Relaxed crystal structures

NaPa3O8 (Pm-3m), relaxed in r2SCAN+rVV10:
{"group": "Pm-3m", "cell": {"a": 5.334}, "sites": [["Na", "1a", 0, 0, 0], ["Pa", "3c", 0, 0.5, 0.5], ["O", "8g", 0.2589, 0.2589, 0.2589]]}

NaPa3O8 (I4/mmm), relaxed in r2SCAN+rVV10:
{"group": "I4/mmm", "cell": {"a": 5.343, "c": 10.661}, "sites": [["Na", "2a", 0, 0, 0], ["Pa", "2b", 0, 0, 0.5], ["Pa", "4d", 0, 0.5, 0.25], ["O", "16m", 0.2601, 0.2601, 0.1298]]}

NaPa2TaO8 (I-42m), relaxed in r2SCAN+rVV10:
{"group": "I-42m", "cell": {"a": 5.311, "c": 10.559}, "sites": [["Na", "2a", 0, 0, 0], ["Ta", "2b", 0, 0, 0.5], ["Pa", "4d", 0, 0.5, 0.25], ["O", "8i", 0.2284, 0.2284, 0.1499], ["O", "8i", 0.2932, 0.2932, 0.8958]]}

NaPa3O8 (Cmmm), relaxed in r2SCAN+rVV10:
{"group": "Cmmm", "cell": {"a": 10.908, "b": 7.46, "c": 3.855}, "sites": [["Na", "2a", 0, 0, 0], ["Pa", "2b", 0.5, 0, 0], ["Pa", "4f", 0.25, 0.25, 0.5], ["O", "4h", 0.15, 0, 0.5], ["O", "4h", 0.3844, 0, 0.5], ["O", "8p", 0.1323, 0.2727, 0]]}

NaPa3O8 (C2/m), relaxed in r2SCAN+rVV10:
{"group": "C2/m", "cell": {"a": 12.438, "b": 3.838, "c": 6.63, "beta": 99.61}, "sites": [["Na", "2a", 0, 0, 0], ["Pa", "2d", 0, 0.5, 0.5], ["Pa", "4i", 0.2552, 0, 0.7569], ["O", "4i", 0.0689, 0.5, 0.2246], ["O", "4i", 0.1963, 0, 0.0615], ["O", "4i", 0.9252, 0, 0.3393], ["O", "4i", 0.8021, 0.5, 0.4268]]}

NaPa3O8 (Pm), relaxed in r2SCAN+rVV10:
{"group": "Pm", "cell": {"a": 5.919, "b": 3.628, "c": 6.889, "beta": 90.61}, "sites": [["Na", "1a", 0.25, 0, 0.115], ["Pa", "1b", 0.2303, 0.5, 0.6207], ["Pa", "1b", 0.7423, 0.5, 0.9428], ["Pa", "1a", 0.7357, 0, 0.4124], ["O", "1a", 0.3572, 0, 0.4619], ["O", "1b", 0.1267, 0.5, 0.9079], ["O", "1b", 0.6302, 0.5, 0.6069], ["O", "1a", 0.8666, 0, 0.1052], ["O", "1b", -0.0076, 0.5, 0.3836], ["O", "1a", 0.5283, 0, 0.8734], ["O", "1a", 0.9776, 0, 0.6612], ["O", "1b", 0.5754, 0.5, 0.2194]]}

NaPa2TaO8 (C2), relaxed in r2SCAN+rVV10:
{"group": "C2", "cell": {"a": 11.656, "b": 3.905, "c": 6.541, "beta": 97.89}, "sites": [["Na", "2a", 0, 0, 0], ["Ta", "2b", 0, 0.5925, 0.5], ["Pa", "4c", 0.2566, -0.009, 0.7555], ["O", "4c", 0.0582, 0.494, 0.2345], ["O", "4c", 0.1958, -0.0075, 0.0671], ["O", "4c", 0.9297, 0.9844, 0.3476], ["O", "4c", 0.8118, 0.4985, 0.4288]]}

NaPa3O8 (C2/m), relaxed in optB86b-vdW:
{"group": "C2/m", "cell": {"a": 12.494, "b": 3.848, "c": 6.652, "beta": 99.58}, "sites": [["Na", "2a", 0, 0, 0], ["Pa", "2d", 0, 0.5, 0.5], ["Pa", "4i", 0.2551, 0, 0.7566], ["O", "4i", 0.0691, 0.5, 0.2244], ["O", "4i", 0.1966, 0, 0.0619], ["O", "4i", 0.9254, 0, 0.3394], ["O", "4i", 0.8022, 0.5, 0.4271]]}

NaPa3O8 (R-3m), relaxed in optB86b-vdW:
{"group": "R-3m", "cell": {"a": 3.918, "c": 37.301}, "sites": [["Na", "3a", 0, 0, 0], ["Pa", "3b", 0, 0, 0.5], ["Pa", "6c", 0, 0, 0.2514], ["O", "6c", 0, 0, 0.0748], ["O", "6c", 0, 0, 0.1845], ["O", "6c", 0, 0, 0.3029], ["O", "6c", 0, 0, 0.4426]]}

NaBiMo2O8 (I-4), relaxed in r2SCAN+rVV10:
{"group": "I-4", "cell": {"a": 5.232, "c": 11.361}, "sites": [["Mo", "2a", 0, 0, 0], ["Mo", "2c", 0, 0.5, 0.25], ["Na", "2b", 0, 0, 0.5], ["Bi", "2d", 0, 0.5, 0.75], ["O", "8g", 0.2389, 0.1502, 0.0871], ["O", "8g", 0.8447, 0.7419, 0.3335]]}
